Relaxed structures from a DFT study of a neutral Ge atom on Si's site in clean Si(001)-2×1, with its top layer of Ge

They can include metastable forms and reference structures, such as a clean host or a free molecule. Learned potentials proposed many of the starting structures, and made any amorphous part.

A slab (Ge17H32Si207), relaxed in r2SCAN+rVV10 with the first 64 atoms held:
256
Lattice="15.3748 0 0 0 15.3748 0 0 0 32.5" pbc="T T F"
H 1.133 1.922 6
H 2.711 1.922 6
H 4.977 1.922 6
H 6.554 1.922 6
H 8.82 1.922 6
H 10.398 1.922 6
H 12.664 1.922 6
H 14.242 1.922 6
H 1.133 5.766 6
H 2.711 5.766 6
H 4.977 5.766 6
H 6.554 5.766 6
H 8.82 5.766 6
H 10.398 5.766 6
H 12.664 5.766 6
H 14.242 5.766 6
H 1.133 9.609 6
H 2.711 9.609 6
H 4.977 9.609 6
H 6.554 9.609 6
H 8.82 9.609 6
H 10.398 9.609 6
H 12.664 9.609 6
H 14.242 9.609 6
H 1.133 13.453 6
H 2.711 13.453 6
H 4.977 13.453 6
H 6.554 13.453 6
H 8.82 13.453 6
H 10.398 13.453 6
H 12.664 13.453 6
H 14.242 13.453 6
Si 0 1.922 6.968
Si 3.844 1.922 6.968
Si 7.687 1.922 6.968
Si 11.531 1.922 6.968
Si 0 5.766 6.968
Si 3.844 5.766 6.968
Si 7.687 5.766 6.968
Si 11.531 5.766 6.968
Si 0 9.609 6.968
Si 3.844 9.609 6.968
Si 7.687 9.609 6.968
Si 11.531 9.609 6.968
Si 0 13.453 6.968
Si 3.844 13.453 6.968
Si 7.687 13.453 6.968
Si 11.531 13.453 6.968
Si 0 0 8.327
Si 3.844 0 8.327
Si 7.687 0 8.327
Si 11.531 0 8.327
Si 0 3.844 8.327
Si 3.844 3.844 8.327
Si 7.687 3.844 8.327
Si 11.531 3.844 8.327
Si 0 7.687 8.327
Si 3.844 7.687 8.327
Si 7.687 7.687 8.327
Si 11.531 7.687 8.327
Si 0 11.531 8.327
Si 3.844 11.531 8.327
Si 7.687 11.531 8.327
Si 11.531 11.531 8.327
Si 1.922 0 9.682
Si 5.766 0 9.687
Si 9.609 0 9.682
Si 13.453 0 9.686
Si 1.922 3.844 9.682
Si 5.765 3.844 9.687
Si 9.609 3.844 9.682
Si 13.453 3.844 9.687
Si 1.922 7.687 9.682
Si 5.766 7.687 9.687
Si 9.609 7.687 9.682
Si 13.453 7.687 9.687
Si 1.922 11.531 9.682
Si 5.765 11.531 9.687
Si 9.609 11.531 9.682
Si 13.453 11.531 9.687
Si 1.922 1.922 11.038
Si 5.766 1.922 11.048
Si 9.609 1.922 11.038
Si 13.453 1.921 11.047
Si 1.922 5.766 11.038
Si 5.766 5.766 11.048
Si 9.609 5.766 11.038
Si 13.453 5.766 11.048
Si 1.922 9.609 11.038
Si 5.766 9.609 11.048
Si 9.609 9.609 11.038
Si 13.453 9.609 11.047
Si 1.922 13.453 11.038
Si 5.766 13.453 11.048
Si 9.609 13.453 11.038
Si 13.453 13.454 11.047
Si 0.005 1.92 12.401
Si 3.838 1.922 12.402
Si 7.693 1.921 12.402
Si 11.526 1.921 12.401
Si 0.006 5.765 12.401
Si 3.838 5.766 12.402
Si 7.693 5.765 12.402
Si 11.525 5.766 12.401
Si 0.006 9.609 12.401
Si 3.838 9.61 12.401
Si 7.693 9.609 12.401
Si 11.525 9.61 12.401
Si 0.006 13.454 12.401
Si 3.838 13.453 12.402
Si 7.693 13.453 12.402
Si 11.525 13.454 12.401
Si 0.006 0 13.762
Si 3.831 0.001 13.761
Si 7.693 0 13.762
Si 11.518 0 13.761
Si 0.012 3.842 13.759
Si 3.838 3.844 13.761
Si 7.7 3.843 13.76
Si 11.527 3.843 13.759
Si 0.006 7.687 13.761
Si 3.831 7.688 13.76
Si 7.693 7.687 13.761
Si 11.518 7.688 13.76
Si 0.012 11.532 13.759
Si 3.838 11.532 13.761
Si 7.7 11.531 13.76
Si 11.526 11.533 13.759
Si 1.918 0 15.14
Si 5.761 0 15.101
Si 9.605 0 15.14
Si 13.448 0 15.101
Si 1.924 3.842 15.137
Si 5.77 3.844 15.1
Si 9.615 3.842 15.137
Si 13.458 3.843 15.1
Si 1.918 7.688 15.139
Si 5.761 7.688 15.1
Si 9.606 7.687 15.139
Si 13.448 7.687 15.1
Si 1.924 11.533 15.137
Si 5.77 11.531 15.1
Si 9.615 11.533 15.137
Si 13.458 11.531 15.1
Si 1.922 1.922 16.507
Si 5.766 1.922 16.452
Si 9.609 1.922 16.507
Si 13.453 1.922 16.452
Si 1.92 5.763 16.503
Si 5.766 5.766 16.451
Si 9.612 5.763 16.503
Si 13.453 5.765 16.451
Si 1.919 9.612 16.503
Si 5.766 9.609 16.451
Si 9.612 9.612 16.503
Si 13.453 9.61 16.451
Si 1.922 13.453 16.507
Si 5.766 13.453 16.452
Si 9.609 13.453 16.507
Si 13.453 13.453 16.451
Si 3.873 1.922 17.84
Si 7.658 1.923 17.84
Si 11.56 1.921 17.838
Si 15.346 1.923 17.838
Si 3.869 5.762 17.834
Si 7.663 5.761 17.833
Si 11.56 5.766 17.838
Si 15.346 5.765 17.838
Si 3.869 9.612 17.834
Si 7.663 9.614 17.833
Si 11.56 9.608 17.838
Si 15.346 9.611 17.838
Si 3.873 13.453 17.84
Si 7.658 13.452 17.84
Si 11.56 13.453 17.838
Si 15.346 13.452 17.838
Si 3.911 0 19.2
Si 7.662 0 19.198
Si 11.597 0 19.197
Si 15.35 0 19.195
Si 3.869 3.844 19.199
Si 7.621 3.844 19.201
Si 11.556 3.844 19.197
Si 15.308 3.844 19.198
Si 3.886 7.687 19.181
Si 7.69 7.687 19.178
Si 11.601 7.687 19.199
Si 15.347 7.688 19.196
Si 3.869 11.531 19.199
Si 7.621 11.531 19.201
Si 11.556 11.531 19.197
Si 15.308 11.531 19.198
Si 1.946 0.001 20.462
Si 9.634 0 20.463
Si 1.897 3.845 20.464
Si 9.585 3.843 20.464
Si 1.94 7.689 20.464
Si 9.641 7.686 20.465
Si 1.897 11.533 20.464
Si 9.585 11.53 20.464
Si 5.793 0 20.649
Si 13.48 0 20.643
Si 5.739 3.837 20.65
Si 13.426 3.844 20.646
Si 13.481 7.687 20.646
Si 5.739 11.537 20.65
Si 13.426 11.531 20.645
Ge 5.795 7.688 20.654
Si 1.922 1.922 21.803
Si 9.609 1.921 21.804
Si 1.925 5.766 21.806
Si 9.608 5.764 21.808
Si 1.925 9.611 21.805
Si 9.608 9.61 21.806
Si 1.921 13.455 21.805
Si 9.609 13.453 21.804
Si 5.766 1.919 22.041
Si 13.453 1.921 22.035
Si 13.454 5.766 22.038
Si 13.454 9.609 22.037
Si 5.766 13.456 22.042
Si 13.453 13.454 22.035
Si 5.766 5.736 22.066
Si 5.766 9.639 22.066
Si 3.764 1.793 23.307
Si 11.456 1.793 23.302
Si 0.076 2.048 23.303
Si 7.766 2.051 23.308
Si 0.078 5.635 23.305
Si 7.77 5.628 23.319
Si 3.763 5.887 23.316
Si 11.456 5.895 23.306
Si 3.763 9.487 23.316
Si 11.455 9.482 23.304
Si 0.078 9.737 23.305
Si 7.771 9.745 23.318
Si 0.075 13.323 23.304
Si 7.766 13.323 23.307
Si 3.765 13.581 23.307
Si 11.456 13.584 23.303
Ge 8.627 0 24.117
Ge 2.897 3.839 24.126
Ge 10.6 3.843 24.118
Ge 0.936 7.686 24.119
Ge 8.622 7.687 24.121
Ge 2.897 11.535 24.125
Ge 10.6 11.534 24.118
Ge 0.936 15.373 24.117
Ge 3.315 0 24.916
Ge 11.007 0.001 24.913
Ge 0.516 3.839 24.915
Ge 8.224 3.837 24.925
Ge 3.316 7.687 24.919
Ge 11.004 7.689 24.913
Ge 0.516 11.532 24.916
Ge 8.225 11.538 24.924

A slab (Ge17H32Si207), relaxed in r2SCAN+rVV10 with the first 64 atoms held:
256
Lattice="15.3748 0 0 0 15.3748 0 0 0 32.5" pbc="T T F"
H 1.133 1.922 6
H 2.711 1.922 6
H 4.977 1.922 6
H 6.554 1.922 6
H 8.82 1.922 6
H 10.398 1.922 6
H 12.664 1.922 6
H 14.242 1.922 6
H 1.133 5.766 6
H 2.711 5.766 6
H 4.977 5.766 6
H 6.554 5.766 6
H 8.82 5.766 6
H 10.398 5.766 6
H 12.664 5.766 6
H 14.242 5.766 6
H 1.133 9.609 6
H 2.711 9.609 6
H 4.977 9.609 6
H 6.554 9.609 6
H 8.82 9.609 6
H 10.398 9.609 6
H 12.664 9.609 6
H 14.242 9.609 6
H 1.133 13.453 6
H 2.711 13.453 6
H 4.977 13.453 6
H 6.554 13.453 6
H 8.82 13.453 6
H 10.398 13.453 6
H 12.664 13.453 6
H 14.242 13.453 6
Si 0 1.922 6.968
Si 3.844 1.922 6.968
Si 7.687 1.922 6.968
Si 11.531 1.922 6.968
Si 0 5.766 6.968
Si 3.844 5.766 6.968
Si 7.687 5.766 6.968
Si 11.531 5.766 6.968
Si 0 9.609 6.968
Si 3.844 9.609 6.968
Si 7.687 9.609 6.968
Si 11.531 9.609 6.968
Si 0 13.453 6.968
Si 3.844 13.453 6.968
Si 7.687 13.453 6.968
Si 11.531 13.453 6.968
Si 0 0 8.327
Si 3.844 0 8.327
Si 7.687 0 8.327
Si 11.531 0 8.327
Si 0 3.844 8.327
Si 3.844 3.844 8.327
Si 7.687 3.844 8.327
Si 11.531 3.844 8.327
Si 0 7.687 8.327
Si 3.844 7.687 8.327
Si 7.687 7.687 8.327
Si 11.531 7.687 8.327
Si 0 11.531 8.327
Si 3.844 11.531 8.327
Si 7.687 11.531 8.327
Si 11.531 11.531 8.327
Si 1.922 0 9.682
Si 5.765 0 9.687
Si 9.609 0 9.682
Si 13.453 0 9.686
Si 1.922 3.844 9.682
Si 5.766 3.844 9.687
Si 9.609 3.844 9.682
Si 13.453 3.844 9.687
Si 1.922 7.687 9.682
Si 5.765 7.687 9.687
Si 9.609 7.687 9.682
Si 13.453 7.687 9.687
Si 1.922 11.531 9.682
Si 5.766 11.531 9.687
Si 9.609 11.531 9.682
Si 13.453 11.531 9.687
Si 1.922 1.922 11.038
Si 5.766 1.922 11.048
Si 9.609 1.922 11.038
Si 13.453 1.921 11.047
Si 1.922 5.765 11.038
Si 5.766 5.766 11.048
Si 9.609 5.766 11.038
Si 13.453 5.766 11.047
Si 1.922 9.609 11.038
Si 5.766 9.609 11.048
Si 9.609 9.609 11.038
Si 13.453 9.609 11.048
Si 1.922 13.453 11.038
Si 5.766 13.453 11.048
Si 9.609 13.453 11.038
Si 13.453 13.454 11.047
Si 0.006 1.921 12.401
Si 3.838 1.922 12.402
Si 7.693 1.921 12.402
Si 11.525 1.921 12.401
Si 0.006 5.765 12.401
Si 3.838 5.766 12.402
Si 7.693 5.765 12.401
Si 11.525 5.766 12.401
Si 0.006 9.609 12.401
Si 3.838 9.609 12.401
Si 7.693 9.609 12.401
Si 11.525 9.609 12.401
Si 0.005 13.453 12.401
Si 3.838 13.454 12.402
Si 7.693 13.453 12.402
Si 11.526 13.454 12.401
Si 0.013 0 13.761
Si 3.838 0 13.762
Si 7.7 0 13.761
Si 11.525 0 13.762
Si 0.005 3.842 13.759
Si 3.831 3.844 13.76
Si 7.693 3.843 13.761
Si 11.519 3.843 13.759
Si 0.013 7.687 13.76
Si 3.838 7.688 13.761
Si 7.701 7.687 13.76
Si 11.526 7.688 13.761
Si 0.005 11.532 13.759
Si 3.831 11.532 13.76
Si 7.693 11.531 13.761
Si 11.519 11.533 13.759
Si 1.926 0 15.14
Si 5.77 0 15.101
Si 9.613 0 15.14
Si 13.458 0 15.1
Si 1.916 3.842 15.137
Si 5.761 3.844 15.101
Si 9.607 3.842 15.137
Si 13.448 3.843 15.1
Si 1.926 7.687 15.139
Si 5.77 7.687 15.1
Si 9.614 7.687 15.139
Si 13.458 7.687 15.1
Si 1.916 11.533 15.137
Si 5.761 11.531 15.101
Si 9.607 11.533 15.137
Si 13.448 11.531 15.1
Si 1.922 1.922 16.508
Si 5.766 1.922 16.452
Si 9.609 1.922 16.508
Si 13.453 1.922 16.451
Si 1.919 5.763 16.503
Si 5.765 5.766 16.451
Si 9.612 5.763 16.503
Si 13.453 5.765 16.451
Si 1.919 9.612 16.503
Si 5.766 9.609 16.451
Si 9.612 9.612 16.503
Si 13.453 9.609 16.451
Si 1.922 13.453 16.507
Si 5.765 13.453 16.452
Si 9.609 13.453 16.507
Si 13.453 13.453 16.451
Si 3.873 1.923 17.84
Si 7.658 1.922 17.84
Si 11.56 1.922 17.838
Si 15.346 1.922 17.838
Si 3.868 5.761 17.833
Si 7.662 5.763 17.834
Si 11.56 5.764 17.838
Si 15.346 5.766 17.838
Si 3.869 9.614 17.834
Si 7.662 9.612 17.834
Si 11.56 9.609 17.838
Si 15.346 9.609 17.839
Si 3.873 13.452 17.84
Si 7.658 13.453 17.84
Si 11.56 13.452 17.838
Si 15.346 13.453 17.838
Si 3.869 0 19.198
Si 7.62 0 19.2
Si 11.555 -0.001 19.195
Si 15.309 0 19.197
Si 3.911 3.844 19.201
Si 7.663 3.844 19.199
Si 11.598 3.844 19.198
Si 15.35 3.844 19.197
Si 3.842 7.687 19.178
Si 7.645 7.687 19.181
Si 11.559 7.687 19.197
Si 15.305 7.687 19.199
Si 3.911 11.531 19.201
Si 7.663 11.531 19.199
Si 11.598 11.531 19.198
Si 15.35 11.531 19.197
Si 1.897 0.001 20.463
Si 9.585 -0.001 20.463
Si 1.946 3.845 20.464
Si 9.635 3.844 20.463
Si 1.89 7.688 20.466
Si 9.591 7.687 20.465
Si 1.946 11.532 20.463
Si 9.634 11.531 20.463
Si 5.738 0 20.65
Si 13.426 -0.001 20.643
Si 13.48 3.844 20.646
Si 13.425 7.687 20.646
Si 13.48 11.531 20.646
Si 5.793 3.838 20.65
Ge 5.736 7.687 20.654
Si 5.793 11.538 20.65
Si 1.922 1.923 21.804
Si 9.61 1.922 21.802
Si 1.923 5.765 21.807
Si 9.607 5.764 21.807
Si 1.923 9.612 21.807
Si 9.607 9.61 21.805
Si 1.922 13.454 21.804
Si 9.61 13.453 21.804
Si 5.766 1.919 22.042
Si 13.453 1.92 22.035
Si 13.452 5.765 22.038
Si 13.452 9.608 22.038
Si 5.766 13.456 22.043
Si 13.453 13.454 22.035
Si 5.766 5.736 22.067
Si 5.766 9.639 22.067
Si 0.076 1.79 23.303
Si 7.768 1.795 23.306
Si 11.456 2.048 23.302
Si 3.765 2.05 23.307
Si 3.761 5.627 23.319
Si 11.454 5.635 23.306
Si 0.076 5.892 23.305
Si 7.769 5.889 23.318
Si 0.076 9.479 23.305
Si 7.769 9.488 23.316
Si 3.76 9.745 23.318
Si 11.453 9.737 23.304
Si 3.765 13.322 23.309
Si 11.457 13.323 23.304
Si 0.076 13.582 23.303
Si 7.767 13.582 23.308
Ge 2.904 -0.001 24.115
Ge 0.93 3.84 24.118
Ge 8.636 3.84 24.126
Ge 2.908 7.686 24.12
Ge 10.595 7.686 24.118
Ge 0.931 11.531 24.119
Ge 8.636 11.536 24.126
Ge 10.595 15.373 24.115
Ge 0.526 -0.001 24.913
Ge 8.218 0.002 24.915
Ge 3.305 3.835 24.925
Ge 11.016 3.839 24.916
Ge 0.528 7.686 24.912
Ge 8.217 7.689 24.919
Ge 3.306 11.536 24.925
Ge 11.016 11.532 24.916

A slab (Ge17H32Si207), relaxed in r2SCAN+rVV10 with the first 64 atoms held:
256
Lattice="15.3748 0 0 0 15.3748 0 0 0 32.5" pbc="T T F"
H 1.133 1.922 6
H 2.711 1.922 6
H 4.977 1.922 6
H 6.554 1.922 6
H 8.82 1.922 6
H 10.398 1.922 6
H 12.664 1.922 6
H 14.242 1.922 6
H 1.133 5.766 6
H 2.711 5.766 6
H 4.977 5.766 6
H 6.554 5.766 6
H 8.82 5.766 6
H 10.398 5.766 6
H 12.664 5.766 6
H 14.242 5.766 6
H 1.133 9.609 6
H 2.711 9.609 6
H 4.977 9.609 6
H 6.554 9.609 6
H 8.82 9.609 6
H 10.398 9.609 6
H 12.664 9.609 6
H 14.242 9.609 6
H 1.133 13.453 6
H 2.711 13.453 6
H 4.977 13.453 6
H 6.554 13.453 6
H 8.82 13.453 6
H 10.398 13.453 6
H 12.664 13.453 6
H 14.242 13.453 6
Si 0 1.922 6.968
Si 3.844 1.922 6.968
Si 7.687 1.922 6.968
Si 11.531 1.922 6.968
Si 0 5.766 6.968
Si 3.844 5.766 6.968
Si 7.687 5.766 6.968
Si 11.531 5.766 6.968
Si 0 9.609 6.968
Si 3.844 9.609 6.968
Si 7.687 9.609 6.968
Si 11.531 9.609 6.968
Si 0 13.453 6.968
Si 3.844 13.453 6.968
Si 7.687 13.453 6.968
Si 11.531 13.453 6.968
Si 0 0 8.327
Si 3.844 0 8.327
Si 7.687 0 8.327
Si 11.531 0 8.327
Si 0 3.844 8.327
Si 3.844 3.844 8.327
Si 7.687 3.844 8.327
Si 11.531 3.844 8.327
Si 0 7.687 8.327
Si 3.844 7.687 8.327
Si 7.687 7.687 8.327
Si 11.531 7.687 8.327
Si 0 11.531 8.327
Si 3.844 11.531 8.327
Si 7.687 11.531 8.327
Si 11.531 11.531 8.327
Si 1.922 0 9.681
Si 5.766 0 9.687
Si 9.609 0 9.681
Si 13.453 0 9.687
Si 1.922 3.844 9.681
Si 5.765 3.844 9.687
Si 9.609 3.844 9.682
Si 13.453 3.844 9.687
Si 1.922 7.687 9.681
Si 5.766 7.687 9.687
Si 9.61 7.687 9.682
Si 13.453 7.687 9.687
Si 1.922 11.531 9.681
Si 5.765 11.531 9.687
Si 9.609 11.531 9.682
Si 13.453 11.531 9.687
Si 1.922 1.921 11.037
Si 5.766 1.922 11.048
Si 9.609 1.922 11.038
Si 13.453 1.922 11.048
Si 1.922 5.766 11.037
Si 5.766 5.766 11.048
Si 9.609 5.766 11.038
Si 13.453 5.766 11.048
Si 1.922 9.609 11.037
Si 5.766 9.609 11.048
Si 9.609 9.609 11.038
Si 13.453 9.609 11.048
Si 1.922 13.454 11.037
Si 5.766 13.453 11.048
Si 9.609 13.453 11.038
Si 13.453 13.453 11.048
Si 0.007 1.92 12.401
Si 3.837 1.922 12.401
Si 7.694 1.921 12.402
Si 11.525 1.922 12.402
Si 0.006 5.765 12.401
Si 3.837 5.766 12.401
Si 7.694 5.765 12.402
Si 11.525 5.766 12.402
Si 0.006 9.609 12.401
Si 3.837 9.61 12.401
Si 7.693 9.609 12.401
Si 11.525 9.61 12.401
Si 0.007 13.454 12.401
Si 3.837 13.454 12.401
Si 7.694 13.453 12.402
Si 11.525 13.453 12.402
Si 0.006 0 13.762
Si 3.83 0.001 13.761
Si 7.693 0 13.762
Si 11.518 0 13.761
Si 0.015 3.842 13.758
Si 3.837 3.843 13.759
Si 7.701 3.843 13.76
Si 11.525 3.844 13.761
Si 0.006 7.687 13.761
Si 3.83 7.688 13.76
Si 7.693 7.687 13.761
Si 11.518 7.688 13.76
Si 0.014 11.532 13.758
Si 3.837 11.532 13.759
Si 7.701 11.531 13.76
Si 11.525 11.531 13.761
Si 1.918 0 15.14
Si 5.761 0 15.101
Si 9.605 0 15.141
Si 13.448 0 15.101
Si 1.926 3.843 15.139
Si 5.769 3.842 15.097
Si 9.613 3.844 15.14
Si 13.46 3.842 15.097
Si 1.918 7.687 15.14
Si 5.76 7.687 15.1
Si 9.605 7.687 15.139
Si 13.449 7.687 15.099
Si 1.926 11.531 15.139
Si 5.769 11.532 15.097
Si 9.613 11.53 15.141
Si 13.46 11.533 15.097
Si 5.763 5.763 16.448
Si 13.456 5.763 16.446
Si 5.763 9.612 16.448
Si 13.456 9.612 16.447
Si 1.921 1.922 16.507
Si 5.765 1.923 16.451
Si 9.609 1.922 16.508
Si 13.452 1.922 16.452
Si 1.922 5.765 16.507
Si 9.61 5.767 16.508
Si 1.922 9.61 16.507
Si 9.61 9.608 16.508
Si 1.922 13.453 16.507
Si 5.765 13.452 16.451
Si 9.609 13.452 16.508
Si 13.452 13.453 16.451
Si 3.872 1.921 17.839
Si 7.658 1.924 17.839
Si 11.559 1.922 17.839
Si 15.345 1.923 17.839
Si 3.873 5.766 17.838
Si 7.655 5.762 17.835
Si 11.565 5.762 17.833
Si 15.346 5.765 17.838
Si 3.872 9.609 17.839
Si 7.655 9.613 17.835
Si 11.565 9.612 17.833
Si 15.346 9.611 17.838
Si 3.872 13.453 17.839
Si 7.658 13.451 17.838
Si 11.56 13.452 17.839
Si 15.345 13.453 17.838
Si 3.91 0 19.198
Si 7.66 0 19.194
Si 11.597 0 19.198
Si 15.349 0 19.196
Si 3.869 3.844 19.197
Si 7.62 3.845 19.201
Si 11.555 3.845 19.199
Si 15.307 3.844 19.199
Si 3.909 7.687 19.199
Si 7.636 7.687 19.182
Si 11.63 7.687 19.18
Si 15.354 7.688 19.196
Si 3.868 11.531 19.197
Si 7.62 11.53 19.201
Si 11.556 11.53 19.199
Si 15.307 11.531 19.199
Si 1.946 0.001 20.462
Si 9.631 -0.001 20.458
Si 1.897 3.845 20.462
Si 9.584 3.837 20.466
Si 1.947 7.689 20.462
Ge 9.641 7.686 20.465
Si 1.897 11.533 20.462
Si 9.584 11.536 20.466
Si 5.792 0 20.646
Si 13.479 0 20.646
Si 5.738 3.843 20.648
Si 13.425 3.843 20.648
Si 5.786 7.688 20.649
Si 13.489 7.688 20.648
Si 5.738 11.531 20.648
Si 13.425 11.531 20.648
Si 1.922 1.923 21.803
Si 9.608 1.915 21.801
Si 9.608 5.736 21.835
Si 1.922 5.767 21.803
Si 1.922 9.611 21.803
Si 9.609 9.636 21.833
Si 1.921 13.455 21.804
Si 9.609 13.458 21.801
Si 5.766 1.921 22.039
Si 13.452 1.921 22.038
Si 5.766 5.764 22.041
Si 13.453 5.765 22.041
Si 5.766 9.61 22.041
Si 13.453 9.61 22.04
Si 5.766 13.454 22.039
Si 13.452 13.454 22.038
Si 3.766 1.792 23.305
Si 11.451 1.794 23.3
Si 0.077 2.049 23.303
Si 7.765 2.051 23.305
Si 0.078 5.634 23.305
Si 7.758 5.633 23.321
Si 3.765 5.894 23.305
Si 11.463 5.892 23.323
Si 3.766 9.48 23.305
Si 11.461 9.486 23.322
Si 0.079 9.737 23.304
Si 7.759 9.741 23.32
Si 0.076 13.322 23.305
Si 7.765 13.324 23.304
Si 3.766 13.582 23.304
Si 11.451 13.584 23.301
Ge 8.626 0 24.115
Ge 2.906 3.843 24.117
Ge 10.6 3.844 24.126
Ge 0.938 7.685 24.116
Ge 8.619 7.687 24.124
Ge 2.906 11.531 24.116
Ge 10.599 11.534 24.127
Ge 0.936 15.373 24.115
Ge 3.315 -0.001 24.914
Ge 11.006 0.001 24.913
Ge 0.526 3.841 24.914
Ge 8.216 3.835 24.923
Ge 3.317 7.687 24.914
Ge 11 7.689 24.921
Ge 0.527 11.53 24.914
Ge 8.215 11.54 24.923
